Relaxed structures: Ni5InP

In Ni5InP, one P atom in 4 was replaced by S, As or Sb. All runs used one cell of 28 atoms, in which the atoms and the lattice relaxed.

S substituting for P in Ni5InP (P4/mmm), 1 in 4, relaxed in r2SCAN:
{"group": "I4/mmm", "cell": {"a": 7.306, "c": 12.737}, "sites": [["In", "8f", 0.25, 0.25, 0.25], ["Ni", "4d", 0, 0.5, 0.25], ["Ni", "4e", 0, 0, 0.2521], ["Ni", "16n", 0, 0.2493, 0.1001], ["Ni", "16n", 0, 0.2505, 0.4004], ["P", "2b", 0, 0, 0.5], ["P", "4c", 0, 0.5, 0], ["S", "2a", 0, 0, 0]]}

S substituting for P in Ni5InP (P4/mmm), 1 in 4, relaxed in PBEsol:
{"group": "I4/mmm", "cell": {"a": 7.285, "c": 12.671}, "sites": [["In", "8f", 0.25, 0.25, 0.25], ["Ni", "4d", 0, 0.5, 0.25], ["Ni", "4e", 0, 0, 0.2518], ["Ni", "16n", 0, 0.2488, 0.0998], ["Ni", "16n", 0, 0.2505, 0.4003], ["P", "2b", 0, 0, 0.5], ["P", "4c", 0, 0.5, 0], ["S", "2a", 0, 0, 0]]}

S substituting for P in Ni5InP (P4/mmm), 1 in 4, relaxed in HSE06:
{"group": "I4/mmm", "cell": {"a": 7.278, "c": 12.785}, "sites": [["In", "8f", 0.25, 0.25, 0.25], ["Ni", "4d", 0, 0.5, 0.25], ["Ni", "4e", 0, 0, 0.2517], ["Ni", "16n", 0, 0.2489, 0.0991], ["Ni", "16n", 0, 0.2506, 0.4012], ["P", "2b", 0, 0, 0.5], ["P", "4c", 0, 0.5, 0], ["S", "2a", 0, 0, 0]]}

As substituting for P in Ni5InP (P4/mmm), 1 in 4, relaxed in r2SCAN:
{"group": "I4/mmm", "cell": {"a": 7.344, "c": 12.771}, "sites": [["As", "2a", 0, 0, 0], ["In", "8f", 0.25, 0.25, 0.25], ["Ni", "4d", 0, 0.5, 0.25], ["Ni", "4e", 0, 0, 0.2496], ["Ni", "16n", 0, 0.2489, 0.4003], ["Ni", "16n", 0, 0.2574, 0.1027], ["P", "2b", 0, 0, 0.5], ["P", "4c", 0, 0.5, 0]]}

As substituting for P in Ni5InP (P4/mmm), 1 in 4, relaxed in PBEsol:
{"group": "I4/mmm", "cell": {"a": 7.323, "c": 12.714}, "sites": [["As", "2a", 0, 0, 0], ["In", "8f", 0.25, 0.25, 0.25], ["Ni", "4d", 0, 0.5, 0.25], ["Ni", "4e", 0, 0, 0.2497], ["Ni", "16n", 0, 0.2489, 0.4003], ["Ni", "16n", 0, 0.2572, 0.1026], ["P", "2b", 0, 0, 0.5], ["P", "4c", 0, 0.5, 0]]}

As substituting for P in Ni5InP (P4/mmm), 1 in 4, relaxed in HSE06:
{"group": "I4/mmm", "cell": {"a": 7.317, "c": 12.819}, "sites": [["As", "2a", 0, 0, 0], ["In", "8f", 0.25, 0.25, 0.25], ["Ni", "4d", 0, 0.5, 0.25], ["Ni", "4e", 0, 0, 0.2496], ["Ni", "16n", 0, 0.2488, 0.401], ["Ni", "16n", 0, 0.2572, 0.1018], ["P", "2b", 0, 0, 0.5], ["P", "4c", 0, 0.5, 0]]}

Sb substituting for P in Ni5InP (P4/mmm), 1 in 4, relaxed in r2SCAN:
{"group": "I4/mmm", "cell": {"a": 7.421, "c": 12.828}, "sites": [["In", "8f", 0.25, 0.25, 0.25], ["Ni", "4d", 0, 0.5, 0.25], ["Ni", "4e", 0, 0, 0.2471], ["Ni", "16n", 0, 0.2467, 0.4001], ["Ni", "16n", 0, 0.2695, 0.1069], ["P", "2b", 0, 0, 0.5], ["P", "4c", 0, 0.5, 0], ["Sb", "2a", 0, 0, 0]]}

Sb substituting for P in Ni5InP (P4/mmm), 1 in 4, relaxed in PBEsol:
{"group": "I4/mmm", "cell": {"a": 7.398, "c": 12.77}, "sites": [["In", "8f", 0.25, 0.25, 0.25], ["Ni", "4d", 0, 0.5, 0.25], ["Ni", "4e", 0, 0, 0.2474], ["Ni", "16n", 0, 0.2468, 0.4002], ["Ni", "16n", 0, 0.269, 0.107], ["P", "2b", 0, 0, 0.5], ["P", "4c", 0, 0.5, 0], ["Sb", "2a", 0, 0, 0]]}

Sb substituting for P in Ni5InP (P4/mmm), 1 in 4, relaxed in HSE06:
{"group": "I4/mmm", "cell": {"a": 7.394, "c": 12.874}, "sites": [["In", "8f", 0.25, 0.25, 0.25], ["Ni", "4d", 0, 0.5, 0.25], ["Ni", "4e", 0, 0, 0.2471], ["Ni", "16n", 0, 0.2465, 0.401], ["Ni", "16n", 0, 0.2691, 0.1059], ["P", "2b", 0, 0, 0.5], ["P", "4c", 0, 0.5, 0], ["Sb", "2a", 0, 0, 0]]}
